Crystal record: FePd6Ir (P4/mmm)

FePd6Ir was built from FePd6Ni (P4/mmm; itself a constructed crystal) by replacing Ni by Ir.

Quantum ESPRESSO relaxed the cell in PBEsol, with GBRV 1.5 ultrasoft PBEsol pseudopotentials, cutoffs of 45 Ry for the orbitals and 360 Ry for the density, and Gaussian smearing of 0.1 eV. A copy was also relaxed with the machine-learned potential MACE-MPA-0.

Computing times, on virtual CPUs of a shared AMD EPYC server
Method | k-points | One run
PBEsol (Quantum ESPRESSO) | 11×11×5 | 5.9 min on 8 CPUs
TM (VASP) | 11×11×5 | not given
MACE-MPA-0 | n/a | under 1 s on 1 CPU
PBEsol+DMFT (w2dynamics) | 10×10×6 | not given
One run is the wall time to compute the 8-atom cell from scratch, at fixed geometry with those k-points, plus any analysis of its bands, orbitals and charges, which differs between methods. DMFT's k-points and times are for primitive cells, which can have fewer atoms, and one run covers its bands and all the iterations of its loop.

The spins were started parallel, and another order may lie lower.

data_FePd6Ir
_symmetry_space_group_name_H-M 'P4/mmm'
_symmetry_Int_Tables_number 123
_cell_length_a 3.857
_cell_length_b 3.857
_cell_length_c 7.652
_cell_angle_alpha 90
_cell_angle_beta 90
_cell_angle_gamma 90
loop_
_atom_site_label
_atom_site_fract_x
_atom_site_fract_y
_atom_site_fract_z
Fe1 0 0 0
Ir1 0 0 0.5
Pd1 0.5 0.5 0
Pd2 0.5 0.5 0.5
Pd3 0 0.5 0.2464

Property | Method and value
Formation energy (eV/atom) | MACE-MPA-0 gives 0.029
Volume per atom (Å³) | MACE-MPA-0 gives 14.86
Bulk modulus (GPa) | MACE-MPA-0 gives 188

Dynamical mean-field theory (PBEsol+DMFT in w2dynamics; U = 6.6 eV and J = 0.82 eV on Fe d; U = 5.1 eV and J = 0.7 eV on Pd d) describes the paramagnet at 600 K. Such results depend on U and J. The paramagnet is a metal whose carriers scatter strongly off the large moments of Fe, so no mass enhancement is given. It has unscreened d moments of up to 3.0 μB.

At 0 K, MACE-MPA-0 finds no imaginary vibration in a supercell of 32 atoms. In PBEsol it is unstable against its elements.